Relaxed structures: Mg0.25Zn0.75O/Mg0.0625Cd0.0625Zn0.875O on GaN(0001)

Each layer is strained to the substrate's lattice, and an alloy is one quasirandom cell.

Bulk Mg0.0625Cd0.0625Zn0.875O, strained in its (0001) plane (Mg0.0625Cd0.0625Zn0.875O), relaxed in r2SCAN+rVV10:
{"group": "Cm", "cell": {"a": 11.023, "b": 6.364, "c": 10.723, "beta": 90.0}, "sites": [["Cd", "2a", 0.3336, 0, 0.3868], ["Mg", "2a", 0.1662, 0, 0.1211], ["O", "2a", 0.1574, 0, 0.3017], ["O", "2a", 0.1647, 0, 0.8154], ["O", "2a", 0.1664, 0.5, 0.3123], ["O", "2a", 0.1664, 0.5, 0.8069], ["O", "2a", 0.3314, 0.5, 0.0594], ["O", "2a", 0.3325, 0, 0.0588], ["O", "2a", 0.333, 0, 0.5868], ["O", "2a", 0.3338, 0.5, 0.5587], ["O", "4b", 0.0828, 0.2485, 0.5594], ["O", "4b", 0.085, 0.2513, 0.0597], ["O", "4b", 0.4173, 0.2526, 0.8143], ["O", "4b", 0.4219, 0.2648, 0.3021], ["Zn", "2a", 0.162, 0, 0.6331], ["Zn", "2a", 0.166, 0.5, 0.1281], ["Zn", "2a", 0.1665, 0.5, 0.6234], ["Zn", "2a", 0.3311, 0.5, 0.8774], ["Zn", "2a", 0.3335, 0, 0.8746], ["Zn", "2a", 0.3341, 0.5, 0.3739], ["Zn", "4b", 0.0834, 0.2477, 0.375], ["Zn", "4b", 0.0838, 0.2537, 0.8778], ["Zn", "4b", 0.4174, 0.2499, 0.1204], ["Zn", "4b", 0.4185, 0.2568, 0.632]]}

A superlattice of the two layers (2 Cd, 8 Mg, 48 O and 38 Zn atoms), relaxed in r2SCAN:
96
Lattice="6.364 0 0 -3.182 5.5114 0 0 0 31.898" pbc="T T T"
O 1.573 0.925 0.617
O 4.789 0.925 0.617
O 3.179 3.682 0.611
O -0.002 3.66 0.899
Zn 3.181 1.832 1.296
Mg -0.001 1.794 1.368
Zn -1.627 4.621 1.368
Zn 1.623 4.622 1.372
O -0.003 1.829 3.308
O 3.18 1.836 3.272
O -1.599 4.597 3.325
O 1.591 4.595 3.331
Mg -0.008 3.666 3.942
Zn 1.585 0.922 3.995
Zn 4.775 0.924 3.998
Zn 3.182 3.671 3.994
O 0.018 3.684 5.898
O 1.608 0.929 5.952
O 4.76 0.915 5.955
O 3.172 3.664 5.953
Zn -0.005 1.848 6.599
Mg 3.191 1.843 6.608
Zn -1.584 4.583 6.595
Mg 1.593 4.594 6.592
O 1.589 4.591 8.541
O -0.001 1.839 8.564
O 3.184 1.837 8.552
O -1.588 4.589 8.56
Zn 1.597 0.917 9.237
Zn 4.768 0.911 9.241
Zn 0.006 3.68 9.249
Zn 3.177 3.674 9.238
O 1.577 0.921 11.196
O 4.787 0.92 11.198
O 0.001 3.655 11.209
O 3.181 3.676 11.195
Mg 0 1.828 11.867
Zn 3.182 1.827 11.852
Zn -1.586 4.596 11.867
Zn 1.587 4.596 11.874
O 3.182 1.836 13.81
O 0 1.86 13.817
O -1.578 4.59 13.831
O 1.577 4.59 13.835
Zn 1.586 0.923 14.495
Zn 4.779 0.923 14.498
Mg -0.001 3.679 14.506
Zn 3.182 3.676 14.484
O 3.182 3.659 16.446
O 1.59 0.93 16.455
O 4.774 0.93 16.457
O 0 3.65 16.458
Mg 0 1.822 17.122
Zn -1.588 4.595 17.11
Zn 1.588 4.595 17.11
Zn 3.182 1.829 17.16
O 0 1.731 19.053
O 3.182 1.835 19.145
O -1.686 4.65 19.059
O 1.686 4.65 19.059
Zn 1.582 0.92 19.824
Zn 4.782 0.92 19.824
Zn 3.182 3.677 19.817
Cd 0 3.674 19.955
O 1.583 0.915 21.808
O 4.78 0.915 21.807
O 3.182 3.679 21.802
O 0 3.67 22.102
Zn 3.182 1.835 22.491
Zn -0.001 1.786 22.59
Zn -1.634 4.615 22.576
Zn 1.634 4.616 22.576
O 3.182 1.837 24.462
O -1.606 4.602 24.537
O 1.605 4.602 24.537
O 0 1.818 24.55
Zn 1.614 0.926 25.214
Zn 4.749 0.926 25.214
Zn 0 3.677 25.179
Zn 3.182 3.655 25.205
O 1.597 0.937 27.168
O 4.766 0.937 27.168
O 0 3.659 27.161
O 3.182 3.652 27.16
Mg 0 1.826 27.816
Zn -1.591 4.6 27.809
Zn 1.59 4.6 27.809
Zn 3.182 1.83 27.895
O -0.001 1.736 29.754
O -1.691 4.656 29.761
O 1.69 4.656 29.76
O 3.181 1.838 29.871
Zn 1.579 0.922 30.537
Zn 4.784 0.922 30.537
Zn 3.181 3.683 30.53
Cd 0 3.687 30.646

A superlattice of the two layers (2 Cd, 8 Mg, 48 O and 38 Zn atoms), relaxed in r2SCAN:
96
Lattice="6.364 0 0 -3.182 5.5114 0 0 0 31.898" pbc="T T T"
O 3.179 1.837 0.61
O -0.005 1.825 0.677
O -1.604 4.597 0.673
O 1.592 4.596 0.684
Zn 1.591 0.92 1.343
Mg -0.01 3.67 1.279
Zn 3.18 3.668 1.347
Zn 4.765 0.923 1.351
O 0.017 3.683 3.239
O 1.61 0.931 3.3
O 4.756 0.916 3.307
O 3.17 3.663 3.304
Zn -0.005 1.848 3.944
Zn -1.584 4.583 3.936
Mg 1.59 4.593 3.939
Mg 3.19 1.843 3.964
O -0.002 1.839 5.912
O 3.182 1.838 5.907
O -1.59 4.59 5.904
O 1.588 4.591 5.889
Zn 1.595 0.916 6.592
Zn 4.767 0.91 6.596
Zn 0.004 3.681 6.6
Zn 3.177 3.676 6.594
O 1.578 0.921 8.551
O 4.785 0.92 8.554
O 0 3.657 8.56
O 3.18 3.676 8.551
Mg 0 1.829 9.216
Zn 3.182 1.828 9.215
Zn -1.587 4.596 9.225
Zn 1.585 4.596 9.232
O 3.182 1.838 11.173
O -0.001 1.858 11.163
O -1.579 4.589 11.188
O 1.575 4.587 11.196
Zn 1.578 0.923 11.851
Zn 4.785 0.925 11.854
Mg -0.006 3.671 11.859
Zn 3.184 3.679 11.852
O 1.62 0.938 13.81
O 4.759 0.925 13.813
O 0.026 3.69 13.811
O 3.178 3.66 13.814
Zn 0.001 1.837 14.462
Mg 3.196 1.846 14.502
Zn -1.592 4.596 14.458
Mg 1.618 4.61 14.461
O 0.001 1.731 16.414
O -1.684 4.649 16.41
O 1.689 4.651 16.397
O 3.185 1.839 16.475
Zn 1.594 0.921 17.167
Zn 4.774 0.916 17.174
Zn 3.18 3.677 17.169
Cd 0.008 3.681 17.304
O 1.586 0.915 19.15
O 4.782 0.914 19.154
O 3.183 3.682 19.151
O 0.002 3.673 19.45
Zn 3.183 1.837 19.831
Zn 0.002 1.786 19.931
Zn -1.632 4.617 19.926
Zn 1.636 4.616 19.929
O 3.181 1.838 21.802
O 0 1.817 21.889
O -1.606 4.602 21.883
O 1.607 4.601 21.886
Zn 0 3.676 22.52
Zn 1.614 0.927 22.554
Zn 4.749 0.928 22.554
Zn 3.183 3.653 22.553
O 1.596 0.934 24.507
O 4.766 0.934 24.507
O -0.001 3.657 24.499
O 3.182 3.652 24.505
Mg -0.001 1.825 25.151
Zn 3.181 1.827 25.228
Zn -1.588 4.597 25.153
Zn 1.587 4.597 25.152
O -0.004 1.734 27.086
O -1.686 4.647 27.103
O 1.68 4.647 27.101
O 3.179 1.834 27.203
Zn 1.575 0.919 27.864
Zn 4.783 0.918 27.864
Zn 3.179 3.68 27.86
Cd -0.002 3.671 28.006
O 1.581 0.915 29.845
O 4.773 0.912 29.846
O 3.175 3.678 29.844
O -0.004 3.672 30.155
Zn 3.178 1.836 30.535
Zn -0.006 1.778 30.621
Zn -1.646 4.618 30.616
Zn 1.635 4.619 30.627
